Relaxed structures: Pbcn FeAl3Si2(001) on P-4m2 CdZnTe2(112) [zincblende (110)]

3 cells of FeAl3Si2(001) on 2 of CdZnTe2(112), with [010] along [1-10]; the film is strained by +4.2% and −0.8% in the plane and −0.4% along its normal. The learned potential PET-MAD placed the film on the substrate, for up to three pairs of terminations. DFT then relaxed up to 6 Å on each side of the interface, with the rest of the substrate held and the rest of the film rigid, and the same atoms of each slab alone.

The interface (54 Al, 20 Cd, 18 Fe, 36 Si, 40 Te and 20 Zn atoms), relaxed in r2SCAN+rVV10:
188
Lattice="6.2657 0 0 0 17.8853 0 0 0 48" pbc="T T F"
Te 1.535 8.486 6.568
Te 1.535 17.429 6.568
Te 1.324 4.248 6.731
Te 1.324 13.191 6.731
Cd 2.679 1.925 7.382
Zn 2.688 6.335 7.42
Cd 2.679 10.868 7.382
Zn 2.688 15.277 7.42
Zn 0.023 4.149 9.012
Te 4.729 6.304 9.012
Cd 0.087 8.62 8.973
Zn 0.023 13.092 9.012
Te 4.729 15.247 9.012
Cd 0.087 17.563 8.973
Te 4.747 1.997 9.21
Te 4.747 10.94 9.21
Te 1.564 4.096 11.196
Te 1.564 13.039 11.196
Zn 3.133 1.951 11.31
Cd 3.133 6.422 11.31
Zn 3.133 10.894 11.31
Cd 3.133 15.365 11.31
Te 1.566 8.753 11.403
Te 1.566 17.695 11.403
Te 4.699 1.897 13.453
Cd 0 4.228 13.546
Zn 0 8.699 13.546
Te 4.699 10.84 13.453
Cd 0 13.17 13.546
Zn 0 17.642 13.546
Te 4.699 6.558 13.638
Te 4.699 15.5 13.638
Te 1.566 8.645 15.688
Te 1.566 17.588 15.688
Cd 3.133 2.033 15.781
Zn 3.133 6.504 15.781
Cd 3.133 10.975 15.781
Zn 3.133 15.447 15.781
Te 1.566 4.362 15.874
Te 1.566 13.305 15.874
Te 4.699 6.45 17.924
Te 4.699 15.393 17.924
Zn 0 4.309 18.016
Cd 0 8.78 18.016
Zn 0 13.251 18.016
Cd 0 17.723 18.016
Te 4.699 2.167 18.109
Te 4.699 11.11 18.109
Te 1.566 4.255 20.159
Te 1.566 13.198 20.159
Zn 3.133 2.114 20.252
Cd 3.133 6.585 20.252
Te 1.566 8.915 20.344
Zn 3.133 11.056 20.252
Cd 3.133 15.528 20.252
Te 1.566 17.858 20.344
Te 4.657 2.012 22.415
Cd 6.197 4.328 22.407
Zn 6.242 8.908 22.446
Te 4.716 11.044 22.386
Te 4.757 6.726 22.494
Zn 6.258 17.781 22.48
Cd 0.078 13.348 22.571
Te 4.707 15.643 22.623
Zn 3.044 6.74 24.468
Te 1.601 4.508 24.622
Te 1.501 8.847 24.61
Cd 3.013 2.066 24.697
Te 1.404 17.679 24.725
Cd 3.249 11.054 24.775
Zn 3.158 15.693 24.779
Te 1.737 13.459 24.878
Zn 6.167 4.596 26.6
Te 4.544 6.706 26.645
Te 4.945 11.598 27.034
Te 4.587 2.168 27.101
Cd 0.915 8.033 27.27
Te 4.326 15.917 27.287
Cd 0.713 0.564 27.444
Zn 0.961 13.454 27.42
Al 3.207 0.235 28.618
Al 2.919 6.349 28.711
Al 0.53 10.335 28.705
Al 2.941 12.14 28.682
Al 0.486 15.79 28.674
Al 0.682 4.279 28.81
Al 4.318 2.69 29.916
Al 1.168 1.61 29.971
Al 0.978 7.612 29.971
Al 1.033 13.501 30.026
Al 4.181 14.652 29.961
Al 4.249 8.67 30.09
Si 2.565 4.483 30.356
Si 5.498 5.748 30.392
Si 2.413 10.428 30.423
Si 2.364 16.385 30.398
Si 5.546 17.669 30.364
Si 5.478 11.752 30.47
Fe 3.353 0.599 31.048
Fe 0.255 3.648 31.1
Fe 3.388 6.581 31.126
Fe 0.182 9.631 31.104
Fe 3.319 12.55 31.085
Fe 0.168 15.568 31.119
Si 5.443 1.671 32.002
Si 2.37 2.601 32.021
Si 2.301 8.525 32.02
Si 5.4 13.635 32.042
Si 2.303 14.536 32.035
Al 1.189 5.788 32.143
Si 5.467 7.596 32.057
Al 4.333 4.368 32.219
Al 1.136 11.795 32.219
Al 4.273 16.33 32.175
Al 1.136 17.759 32.176
Al 4.279 10.367 32.253
Al 3.439 0.618 33.438
Al 0.355 3.615 33.446
Al 3.435 6.549 33.464
Al 0.329 9.589 33.452
Al 3.433 12.557 33.456
Al 0.305 15.571 33.459
Al 5.694 1.456 34.711
Al 2.59 2.804 34.699
Al 5.694 7.418 34.711
Al 2.59 8.766 34.699
Al 5.694 13.38 34.711
Al 2.59 14.728 34.699
Si 4.506 4.592 34.903
Si 1.354 5.626 34.885
Si 4.506 10.554 34.903
Si 1.354 11.588 34.885
Si 4.506 16.515 34.903
Si 1.354 17.55 34.885
Fe 3.492 0.642 35.776
Fe 0.356 3.622 35.775
Fe 3.492 6.604 35.776
Fe 0.356 9.584 35.775
Fe 3.492 12.566 35.776
Fe 0.356 15.546 35.775
Si 1.374 1.609 36.652
Si 4.486 2.647 36.665
Si 1.374 7.571 36.652
Si 4.486 8.608 36.665
Si 1.374 13.532 36.652
Si 4.486 14.57 36.665
Al 2.559 4.44 36.84
Al 2.559 10.402 36.84
Al 2.559 16.363 36.84
Al 5.729 5.787 36.854
Al 5.729 11.749 36.854
Al 5.729 17.711 36.854
Al 3.445 0.632 38.105
Al 0.302 3.602 38.103
Al 3.445 6.593 38.105
Al 0.302 9.564 38.103
Al 3.445 12.555 38.105
Al 0.302 15.525 38.103
Al 1.133 1.417 39.347
Al 4.258 2.833 39.346
Al 1.133 7.379 39.347
Al 4.258 8.795 39.346
Al 1.133 13.34 39.347
Al 4.258 14.757 39.346
Si 2.326 4.617 39.527
Si 5.466 5.59 39.528
Si 2.326 10.579 39.527
Si 5.466 11.551 39.528
Si 2.326 16.54 39.527
Si 5.466 17.513 39.528
Fe 3.319 0.673 40.414
Fe 0.185 3.577 40.414
Fe 3.319 6.635 40.414
Fe 0.185 9.539 40.414
Fe 3.319 12.596 40.414
Fe 0.185 15.501 40.414
Si 5.481 1.538 41.164
Si 2.357 2.711 41.169
Si 5.481 7.5 41.164
Si 2.357 8.673 41.169
Si 5.481 13.462 41.164
Si 2.357 14.634 41.169
Al 4.216 4.515 41.448
Al 4.216 10.476 41.448
Al 4.216 16.438 41.448
Al 1.084 5.694 41.451
Al 1.084 11.656 41.451
Al 1.084 17.617 41.451

The strained slab of Pbcn FeAl3Si2(001) alone (54 Al, 18 Fe and 36 Si atoms), relaxed in r2SCAN+rVV10:
108
Lattice="6.2657 0 0 0 17.8853 0 0 0 25.92" pbc="T T F"
Al 0.229 3.868 6.592
Al 3.353 6.372 6.593
Al 0.695 10.351 6.597
Al 3.15 12.01 6.601
Al 0.014 16.062 6.6
Al 3.808 17.744 6.592
Al 4.233 2.683 7.793
Al 1.096 7.555 7.786
Al 1.033 13.504 7.845
Al 4.168 14.616 7.845
Al 1.139 1.537 7.883
Al 4.269 8.701 7.887
Si 5.4 11.701 8.04
Si 2.399 4.499 8.088
Si 5.529 5.737 8.086
Si 2.267 16.416 8.059
Si 2.452 10.431 8.427
Si 5.588 17.688 8.402
Fe 3.374 0.61 8.963
Fe 0.272 3.665 9.037
Fe 3.404 6.57 9.04
Fe 0.239 9.625 8.965
Fe 3.346 12.543 9.031
Fe 0.217 15.581 9.037
Si 5.473 1.739 9.88
Si 2.377 2.636 9.859
Si 5.508 7.597 9.86
Si 2.338 8.489 9.881
Si 5.448 13.565 9.855
Si 2.319 14.558 9.856
Al 4.331 4.43 10.005
Al 1.194 5.804 10.001
Al 4.411 10.435 10.082
Al 1.077 11.828 10.072
Al 4.224 16.297 10.072
Al 1.264 17.696 10.08
Al 3.496 0.649 11.313
Al 0.344 3.676 11.333
Al 3.469 6.548 11.336
Al 0.371 9.577 11.313
Al 3.425 12.561 11.333
Al 0.3 15.553 11.333
Al 5.744 1.471 12.59
Al 2.64 2.819 12.578
Al 5.744 7.433 12.59
Al 2.64 8.781 12.578
Al 5.744 13.395 12.59
Al 2.64 14.743 12.578
Si 4.556 4.607 12.782
Si 1.403 5.641 12.764
Si 4.556 10.569 12.782
Si 1.403 11.603 12.764
Si 4.556 16.53 12.782
Si 1.403 17.565 12.764
Fe 3.542 0.657 13.655
Fe 0.405 3.637 13.654
Fe 3.542 6.619 13.655
Fe 0.405 9.599 13.654
Fe 3.542 12.581 13.655
Fe 0.405 15.561 13.654
Si 1.424 1.624 14.531
Si 4.535 2.661 14.544
Si 1.424 7.585 14.531
Si 4.535 8.623 14.544
Si 1.424 13.547 14.531
Si 4.535 14.585 14.544
Al 2.608 4.455 14.719
Al 5.778 5.802 14.733
Al 2.608 10.416 14.719
Al 5.778 11.764 14.733
Al 2.608 16.378 14.719
Al 5.778 17.726 14.733
Al 3.494 0.646 15.984
Al 0.352 3.617 15.982
Al 3.494 6.608 15.984
Al 0.352 9.579 15.982
Al 3.494 12.57 15.984
Al 0.352 15.54 15.982
Al 1.182 1.432 17.226
Al 4.308 2.848 17.225
Al 1.182 7.394 17.226
Al 4.308 8.81 17.225
Al 1.182 13.355 17.226
Al 4.308 14.771 17.225
Si 2.376 4.632 17.406
Si 5.515 5.604 17.407
Si 2.376 10.593 17.406
Si 5.515 11.566 17.407
Si 2.376 16.555 17.406
Si 5.515 17.528 17.407
Fe 3.368 0.688 18.293
Fe 0.234 3.592 18.293
Fe 3.368 6.649 18.293
Fe 0.234 9.554 18.293
Fe 3.368 12.611 18.293
Fe 0.234 15.515 18.293
Si 5.531 1.553 19.043
Si 2.406 2.726 19.047
Si 5.531 7.515 19.043
Si 2.406 8.688 19.047
Si 5.531 13.476 19.043
Si 2.406 14.649 19.047
Al 4.265 4.529 19.327
Al 1.133 5.709 19.33
Al 4.265 10.491 19.327
Al 1.133 11.671 19.33
Al 4.265 16.453 19.327
Al 1.133 17.632 19.33

The interface (54 Al, 20 Cd, 18 Fe, 36 Si, 40 Te and 20 Zn atoms), relaxed in r2SCAN+rVV10:
188
Lattice="6.2657 0 0 0 17.8853 0 0 0 50.4" pbc="T T F"
Te 1.535 8.486 7.42
Te 1.535 17.429 7.42
Te 1.324 4.248 7.583
Te 1.324 13.191 7.583
Cd 2.679 1.925 8.234
Cd 2.679 10.868 8.234
Zn 2.688 6.335 8.272
Zn 2.688 15.277 8.272
Cd 0.087 8.62 9.826
Cd 0.087 17.563 9.826
Zn 0.023 4.149 9.864
Te 4.729 6.304 9.864
Zn 0.023 13.092 9.864
Te 4.729 15.247 9.864
Te 4.747 1.997 10.062
Te 4.747 10.94 10.062
Te 1.564 4.096 12.048
Te 1.564 13.039 12.048
Zn 3.133 1.951 12.163
Cd 3.133 6.422 12.163
Zn 3.133 10.894 12.163
Cd 3.133 15.365 12.163
Te 1.566 8.753 12.255
Te 1.566 17.695 12.255
Te 4.699 1.897 14.305
Te 4.699 10.84 14.305
Cd 0 4.228 14.398
Zn 0 8.699 14.398
Cd 0 13.17 14.398
Zn 0 17.642 14.398
Te 4.699 6.558 14.491
Te 4.699 15.5 14.491
Te 1.566 8.645 16.541
Te 1.566 17.588 16.541
Cd 3.133 2.033 16.633
Zn 3.133 6.504 16.633
Cd 3.133 10.975 16.633
Zn 3.133 15.447 16.633
Te 1.566 4.362 16.726
Te 1.566 13.305 16.726
Te 4.699 6.45 18.776
Te 4.699 15.393 18.776
Zn 0 4.309 18.869
Cd 0 8.78 18.869
Zn 0 13.251 18.869
Cd 0 17.723 18.869
Te 4.699 2.167 18.961
Te 4.699 11.11 18.961
Te 1.566 4.255 21.011
Te 1.566 13.198 21.011
Zn 3.133 2.114 21.104
Cd 3.133 6.585 21.104
Zn 3.133 11.056 21.104
Cd 3.133 15.528 21.104
Te 1.566 8.915 21.197
Te 1.566 17.858 21.197
Te 4.709 2.041 23.209
Te 4.715 11.006 23.218
Cd 6.251 4.353 23.32
Te 4.81 6.752 23.303
Zn 6.2 17.763 23.269
Zn 0.074 8.907 23.417
Cd 0.072 13.314 23.42
Te 4.691 15.6 23.433
Zn 3.127 6.746 25.272
Cd 2.973 11.139 25.392
Te 1.527 17.745 25.361
Te 1.759 4.48 25.481
Zn 3.035 15.587 25.516
Cd 3.228 2.07 25.578
Te 1.491 8.755 25.703
Te 1.491 13.469 25.866
Te 4.836 6.463 27.366
Te 4.932 10.905 27.484
Te 4.666 15.881 27.638
Te 4.862 2.115 27.886
Zn 0.84 5.113 27.856
Cd 0.698 0.047 28.07
Zn 0.786 12.386 28.455
Cd 0.547 8.262 28.644
Al 3.057 5.713 29.113
Al 3.396 17.838 29.054
Al 3.162 11.737 29.163
Al 4.327 15.314 30.275
Al 4.309 3.329 30.355
Al 1.043 4.412 30.364
Al 4.305 9.39 30.359
Al 1.137 10.539 30.431
Al 1.185 16.486 30.422
Si 2.437 7.621 30.636
Si 2.378 13.649 30.61
Si 2.301 1.676 30.724
Si 5.554 0.447 30.826
Si 5.547 6.321 30.787
Si 5.577 12.376 30.787
Fe 0.245 8.435 31.424
Fe 3.392 5.486 31.458
Fe 3.413 11.466 31.506
Fe 0.261 14.407 31.482
Fe 3.392 17.442 31.476
Fe 0.203 2.457 31.564
Si 5.48 16.372 32.334
Si 2.33 3.525 32.413
Si 5.474 4.451 32.402
Si 2.39 9.458 32.374
Si 5.502 10.439 32.372
Si 2.401 15.43 32.393
Al 1.216 6.269 32.48
Al 4.298 7.669 32.537
Al 1.256 12.295 32.519
Al 4.283 13.667 32.532
Al 1.211 0.306 32.568
Al 4.234 1.738 32.566
Al 0.299 2.46 33.833
Al 3.465 5.483 33.808
Al 0.332 8.433 33.784
Al 3.479 11.472 33.818
Al 0.328 14.416 33.799
Al 3.49 17.403 33.808
Al 2.584 3.316 35.071
Al 5.745 4.665 35.059
Al 2.584 9.278 35.071
Al 5.745 10.626 35.059
Al 2.584 15.24 35.071
Al 5.745 16.588 35.059
Si 4.509 1.524 35.245
Si 4.509 7.486 35.245
Si 4.509 13.448 35.245
Si 1.396 0.49 35.263
Si 1.396 6.452 35.263
Si 1.396 12.414 35.263
Fe 0.382 2.502 36.136
Fe 3.511 5.482 36.135
Fe 0.382 8.464 36.136
Fe 3.511 11.444 36.135
Fe 0.382 14.426 36.136
Fe 3.511 17.406 36.135
Si 4.529 3.469 37.012
Si 1.375 4.506 37.025
Si 4.529 9.431 37.012
Si 1.375 10.468 37.025
Si 4.529 15.392 37.012
Si 1.375 16.43 37.025
Al 5.714 0.338 37.2
Al 2.618 1.685 37.214
Al 5.714 6.3 37.2
Al 2.618 7.647 37.214
Al 5.714 12.262 37.2
Al 2.618 13.609 37.214
Al 3.451 5.447 38.448
Al 3.451 11.409 38.448
Al 3.451 17.371 38.448
Al 0.32 2.491 38.484
Al 0.32 8.453 38.484
Al 0.32 14.415 38.484
Al 1.139 4.711 39.716
Al 1.139 10.673 39.716
Al 1.139 16.634 39.716
Al 4.28 3.312 39.759
Al 4.28 9.273 39.759
Al 4.28 15.235 39.759
Si 5.451 0.5 39.937
Si 2.351 1.488 39.904
Si 5.451 6.462 39.937
Si 2.351 7.45 39.904
Si 5.451 12.424 39.937
Si 2.351 13.412 39.904
Fe 3.327 5.474 40.731
Fe 3.327 11.436 40.731
Fe 3.327 17.398 40.731
Fe 0.209 2.521 40.802
Fe 0.209 8.482 40.802
Fe 0.209 14.444 40.802
Si 2.311 3.375 41.563
Si 5.558 4.521 41.634
Si 2.311 9.337 41.563
Si 5.558 10.483 41.634
Si 2.311 15.299 41.563
Si 5.558 16.445 41.634
Al 1.11 0.44 41.884
Al 4.282 1.633 41.898
Al 1.11 6.402 41.884
Al 4.282 7.595 41.898
Al 1.11 12.364 41.884
Al 4.282 13.557 41.898
Al 3.468 5.135 43.112
Al 3.468 11.097 43.112
Al 3.468 17.059 43.112

The strained slab of Pbcn FeAl3Si2(001) alone (54 Al, 18 Fe and 36 Si atoms), relaxed in r2SCAN+rVV10:
108
Lattice="6.2657 0 0 0 17.8853 0 0 0 28" pbc="T T F"
Al 3.558 5.87 6.987
Al 3.557 11.832 6.987
Al 3.558 17.794 6.987
Al 4.336 3.327 8.287
Al 1.141 4.512 8.283
Al 4.336 9.289 8.287
Al 1.141 10.474 8.282
Al 4.336 15.251 8.287
Al 1.141 16.436 8.283
Si 5.624 0.436 8.503
Si 5.624 6.398 8.503
Si 5.624 12.36 8.503
Si 2.375 1.624 8.551
Si 2.375 7.586 8.552
Si 2.375 13.548 8.551
Fe 0.256 2.453 9.349
Fe 0.256 8.415 9.349
Fe 0.256 14.376 9.349
Fe 3.383 5.442 9.369
Fe 3.383 11.404 9.369
Fe 3.383 17.365 9.369
Si 2.383 3.468 10.246
Si 5.503 4.485 10.22
Si 2.383 9.43 10.246
Si 5.503 10.447 10.22
Si 2.382 15.392 10.246
Si 5.503 16.409 10.22
Al 1.211 0.305 10.414
Al 4.334 1.622 10.39
Al 1.211 6.267 10.414
Al 4.334 7.583 10.39
Al 1.211 12.229 10.414
Al 4.334 13.545 10.39
Al 0.329 2.464 11.669
Al 3.487 5.463 11.679
Al 0.329 8.426 11.669
Al 3.487 11.425 11.679
Al 0.329 14.388 11.669
Al 3.487 17.387 11.678
Al 2.613 3.296 12.937
Al 5.775 4.644 12.925
Al 2.613 9.257 12.937
Al 5.775 10.605 12.925
Al 2.613 15.219 12.937
Al 5.775 16.567 12.925
Si 1.425 0.469 13.129
Si 4.538 1.504 13.111
Si 1.425 6.431 13.129
Si 4.538 7.465 13.111
Si 1.425 12.393 13.129
Si 4.538 13.427 13.111
Fe 0.411 2.481 14.002
Fe 3.54 5.461 14.001
Fe 0.411 8.443 14.002
Fe 3.54 11.423 14.001
Fe 0.411 14.405 14.002
Fe 3.54 17.385 14.001
Si 4.559 3.448 14.878
Si 1.405 4.486 14.891
Si 4.559 9.409 14.878
Si 1.405 10.447 14.891
Si 4.559 15.371 14.878
Si 1.405 16.409 14.891
Al 5.744 0.317 15.066
Al 2.647 1.664 15.08
Al 5.744 6.279 15.066
Al 2.647 7.626 15.08
Al 5.744 12.241 15.066
Al 2.647 13.588 15.08
Al 3.48 5.426 16.314
Al 3.48 11.388 16.314
Al 3.48 17.35 16.314
Al 0.349 2.47 16.35
Al 0.349 8.432 16.35
Al 0.349 14.394 16.35
Al 4.309 3.291 17.625
Al 1.169 4.69 17.582
Al 4.309 9.252 17.625
Al 1.169 10.652 17.582
Al 4.309 15.214 17.625
Al 1.169 16.613 17.582
Si 5.48 0.479 17.803
Si 2.381 1.467 17.77
Si 5.48 6.441 17.803
Si 2.381 7.429 17.77
Si 5.48 12.403 17.803
Si 2.381 13.39 17.77
Fe 3.356 5.453 18.597
Fe 3.356 11.415 18.597
Fe 3.356 17.377 18.597
Fe 0.238 2.5 18.669
Fe 0.238 8.461 18.669
Fe 0.238 14.423 18.669
Si 2.34 3.354 19.429
Si 2.34 9.316 19.429
Si 2.34 15.278 19.429
Si 5.587 4.5 19.5
Si 5.587 10.462 19.5
Si 5.587 16.424 19.5
Al 1.139 0.419 19.75
Al 4.312 1.613 19.764
Al 1.139 6.381 19.75
Al 4.312 7.574 19.764
Al 1.139 12.343 19.75
Al 4.312 13.536 19.764
Al 3.498 5.114 20.979
Al 3.498 11.076 20.979
Al 3.498 17.038 20.979

The interface (54 Al, 20 Cd, 18 Fe, 36 Si, 40 Te and 20 Zn atoms), relaxed in r2SCAN+rVV10:
188
Lattice="6.2657 0 0 0 17.8853 0 0 0 50.4" pbc="T T F"
Te 1.535 8.486 7.533
Te 1.535 17.429 7.533
Te 1.324 4.248 7.697
Te 1.324 13.191 7.697
Cd 2.679 1.925 8.347
Cd 2.679 10.868 8.347
Zn 2.688 6.335 8.385
Zn 2.688 15.277 8.385
Cd 0.087 8.62 9.939
Cd 0.087 17.563 9.939
Zn 0.023 4.149 9.977
Te 4.729 6.304 9.977
Zn 0.023 13.092 9.977
Te 4.729 15.247 9.977
Te 4.747 1.997 10.175
Te 4.747 10.94 10.175
Te 1.564 4.096 12.161
Te 1.564 13.039 12.161
Zn 3.133 1.951 12.276
Cd 3.133 6.422 12.276
Zn 3.133 10.894 12.276
Cd 3.133 15.365 12.276
Te 1.566 8.753 12.368
Te 1.566 17.695 12.368
Te 4.699 1.897 14.418
Te 4.699 10.84 14.418
Cd 0 4.228 14.511
Zn 0 8.699 14.511
Cd 0 13.17 14.511
Zn 0 17.642 14.511
Te 4.699 6.558 14.604
Te 4.699 15.5 14.604
Cd 3.133 2.033 16.746
Zn 3.133 6.504 16.746
Te 1.566 8.645 16.654
Cd 3.133 10.975 16.746
Zn 3.133 15.447 16.746
Te 1.566 17.588 16.654
Te 1.566 4.362 16.839
Te 1.566 13.305 16.839
Te 4.699 6.45 18.889
Te 4.699 15.393 18.889
Zn 0 4.309 18.982
Cd 0 8.78 18.982
Zn 0 13.251 18.982
Cd 0 17.723 18.982
Te 4.699 2.167 19.074
Te 4.699 11.11 19.074
Te 1.566 4.255 21.124
Te 1.566 13.198 21.124
Zn 3.133 2.114 21.217
Cd 3.133 6.585 21.217
Zn 3.133 11.056 21.217
Cd 3.133 15.528 21.217
Te 1.566 8.915 21.31
Te 1.566 17.858 21.31
Te 4.701 2.071 23.322
Te 4.724 11.002 23.394
Te 4.807 15.629 23.406
Zn 6.263 17.836 23.436
Cd 0.036 4.365 23.504
Te 4.704 6.701 23.498
Zn 6.26 8.844 23.494
Cd 0.082 13.305 23.528
Zn 3.134 15.507 25.398
Zn 2.955 6.688 25.49
Te 1.658 17.67 25.478
Cd 3.103 2.168 25.636
Cd 3.088 11.076 25.642
Te 1.45 8.83 25.774
Te 1.565 4.492 25.865
Te 1.619 13.429 25.901
Te 4.734 6.667 27.409
Te 4.881 15.289 27.364
Te 5.058 2.102 27.613
Cd 0.242 17.496 27.89
Zn 6.213 4.545 28.064
Cd 0.575 8.34 28.499
Zn 0.909 14.062 28.53
Te 3.546 11.544 28.62
Al 4.587 13.774 29.582
Al 4.194 7.021 29.962
Al 4.356 1.245 30.07
Al 1.349 5.894 30.118
Al 1.206 11.896 30.07
Al 1.473 0.231 30.152
Si 5.68 10.149 30.449
Si 2.546 15.063 30.36
Si 5.596 16.251 30.419
Si 2.458 2.979 30.518
Si 5.594 4.093 30.473
Si 2.573 8.86 30.495
Fe 0.343 14.122 30.998
Fe 0.361 8.07 31.146
Fe 3.454 5.021 31.219
Fe 3.467 10.935 31.177
Fe 3.511 17.041 31.226
Fe 0.355 2.167 31.294
Si 5.569 6.106 31.938
Si 5.478 12.149 31.921
Si 5.613 0.194 32.049
Si 2.513 13.047 31.961
Si 2.469 7.034 32.109
Si 2.51 1.122 32.205
Al 4.444 8.81 32.209
Al 1.292 10.259 32.236
Al 4.4 14.8 32.188
Al 1.304 16.252 32.203
Al 4.401 2.852 32.293
Al 1.256 4.291 32.296
Al 0.47 14.024 33.41
Al 0.45 2.106 33.535
Al 3.601 5.05 33.497
Al 0.454 8.053 33.478
Al 3.602 11.012 33.48
Al 3.61 16.97 33.503
Al 5.852 5.916 34.739
Al 2.721 7.235 34.741
Al 5.849 11.899 34.713
Al 2.712 13.201 34.713
Al 5.859 17.836 34.75
Al 2.722 1.255 34.766
Si 4.65 3.074 34.943
Si 1.497 4.108 34.925
Si 4.65 9.035 34.943
Si 1.497 10.07 34.925
Si 4.65 14.997 34.943
Si 1.497 16.032 34.925
Fe 0.499 2.104 35.815
Fe 3.636 5.086 35.816
Fe 0.499 8.066 35.815
Fe 3.636 11.047 35.816
Fe 0.499 14.028 35.815
Fe 3.636 17.009 35.816
Si 1.518 0.091 36.692
Si 4.63 1.128 36.705
Si 1.518 6.052 36.692
Si 4.63 7.09 36.705
Si 1.518 12.014 36.692
Si 4.63 13.052 36.705
Al 2.703 2.922 36.88
Al 5.872 4.269 36.894
Al 2.703 8.883 36.88
Al 5.872 10.231 36.894
Al 2.703 14.845 36.88
Al 5.872 16.192 36.894
Al 0.434 2.068 38.142
Al 3.581 5.091 38.145
Al 0.434 8.03 38.142
Al 3.581 11.053 38.145
Al 0.434 13.991 38.142
Al 3.581 17.015 38.145
Al 4.38 1.335 39.404
Al 1.258 5.841 39.399
Al 4.38 7.296 39.404
Al 1.258 11.802 39.399
Al 4.38 13.258 39.404
Al 1.258 17.764 39.399
Si 2.429 3.123 39.601
Si 5.57 4.046 39.604
Si 2.429 9.085 39.601
Si 5.57 10.008 39.604
Si 2.429 15.047 39.601
Si 5.57 15.97 39.604
Fe 0.313 2.069 40.463
Fe 3.445 5.103 40.465
Fe 0.313 8.031 40.463
Fe 3.445 11.065 40.465
Fe 0.313 13.992 40.463
Fe 3.445 17.027 40.465
Si 5.594 0.006 41.231
Si 2.462 1.201 41.25
Si 5.594 5.968 41.231
Si 2.462 7.163 41.25
Si 5.594 11.93 41.231
Si 2.462 13.125 41.25
Al 4.356 2.996 41.629
Al 1.226 4.175 41.626
Al 4.356 8.958 41.629
Al 1.226 10.136 41.626
Al 4.356 14.92 41.629
Al 1.226 16.098 41.626
Al 0.415 1.661 42.886
Al 3.56 5.505 42.888
Al 0.415 7.623 42.886
Al 3.56 11.467 42.888
Al 0.415 13.584 42.886
Al 3.56 17.428 42.888

The strained slab of Pbcn FeAl3Si2(001) alone (54 Al, 18 Fe and 36 Si atoms), relaxed in r2SCAN+rVV10:
108
Lattice="6.2657 0 0 0 17.8853 0 0 0 25.92" pbc="T T F"
Al 1.268 0.046 6.566
Al 4.402 1.151 6.566
Al 1.268 6.008 6.565
Al 4.402 7.112 6.566
Al 1.268 11.97 6.566
Al 4.402 13.074 6.567
Si 2.52 2.981 6.867
Si 5.651 4.177 6.867
Si 2.52 8.942 6.866
Si 5.651 10.139 6.867
Si 2.52 14.904 6.866
Si 5.651 16.101 6.867
Fe 0.358 2.125 7.633
Fe 3.492 5.034 7.635
Fe 0.359 8.087 7.633
Fe 3.492 10.994 7.635
Fe 0.358 14.049 7.633
Fe 3.492 16.957 7.635
Si 5.621 0.112 8.517
Si 2.489 1.085 8.515
Si 5.621 6.073 8.517
Si 2.489 7.047 8.515
Si 5.62 12.035 8.517
Si 2.489 13.008 8.515
Al 4.434 2.887 8.67
Al 1.301 4.271 8.666
Al 4.434 8.848 8.67
Al 1.301 10.232 8.666
Al 4.434 14.81 8.67
Al 1.301 16.194 8.666
Al 0.46 2.102 9.929
Al 3.592 5.051 9.932
Al 0.46 8.064 9.929
Al 3.592 11.013 9.933
Al 0.46 14.025 9.929
Al 3.592 16.975 9.932
Al 2.727 1.258 11.168
Al 5.849 5.915 11.178
Al 2.727 7.22 11.168
Al 5.849 11.876 11.178
Al 2.727 13.181 11.168
Al 5.849 17.838 11.178
Si 4.662 3.067 11.384
Si 1.509 4.101 11.366
Si 4.662 9.028 11.384
Si 1.509 10.063 11.366
Si 4.662 14.99 11.384
Si 1.509 16.025 11.366
Fe 0.511 2.097 12.256
Fe 3.648 5.079 12.256
Fe 0.511 8.059 12.256
Fe 3.648 11.04 12.256
Fe 0.511 14.021 12.256
Fe 3.648 17.002 12.256
Si 1.529 0.084 13.132
Si 4.641 1.121 13.146
Si 1.529 6.045 13.132
Si 4.641 7.083 13.146
Si 1.529 12.007 13.132
Si 4.641 13.045 13.146
Al 2.714 2.915 13.321
Al 5.884 4.262 13.335
Al 2.714 8.876 13.321
Al 5.884 10.224 13.335
Al 2.714 14.838 13.321
Al 5.884 16.185 13.335
Al 0.445 2.061 14.583
Al 3.592 5.084 14.585
Al 0.445 8.023 14.583
Al 3.592 11.046 14.585
Al 0.445 13.984 14.583
Al 3.592 17.008 14.585
Al 4.391 1.328 15.844
Al 1.27 5.833 15.839
Al 4.391 7.289 15.844
Al 1.27 11.795 15.839
Al 4.391 13.251 15.844
Al 1.27 17.757 15.839
Si 2.441 3.116 16.042
Si 5.581 4.039 16.044
Si 2.441 9.078 16.042
Si 5.581 10.001 16.044
Si 2.441 15.04 16.042
Si 5.581 15.963 16.044
Fe 0.325 2.062 16.904
Fe 3.456 5.096 16.905
Fe 0.325 8.024 16.904
Fe 3.456 11.058 16.905
Fe 0.325 13.985 16.904
Fe 3.456 17.02 16.905
Si 5.606 -0.001 17.672
Si 2.474 1.194 17.691
Si 5.606 5.961 17.672
Si 2.474 7.156 17.691
Si 5.606 11.923 17.672
Si 2.474 13.118 17.691
Al 4.368 2.989 18.069
Al 1.238 4.168 18.067
Al 4.368 8.951 18.069
Al 1.238 10.129 18.067
Al 4.368 14.913 18.069
Al 1.238 16.091 18.067
Al 0.427 1.654 19.326
Al 3.572 5.498 19.329
Al 0.427 7.615 19.326
Al 3.572 11.46 19.329
Al 0.427 13.577 19.326
Al 3.572 17.421 19.329
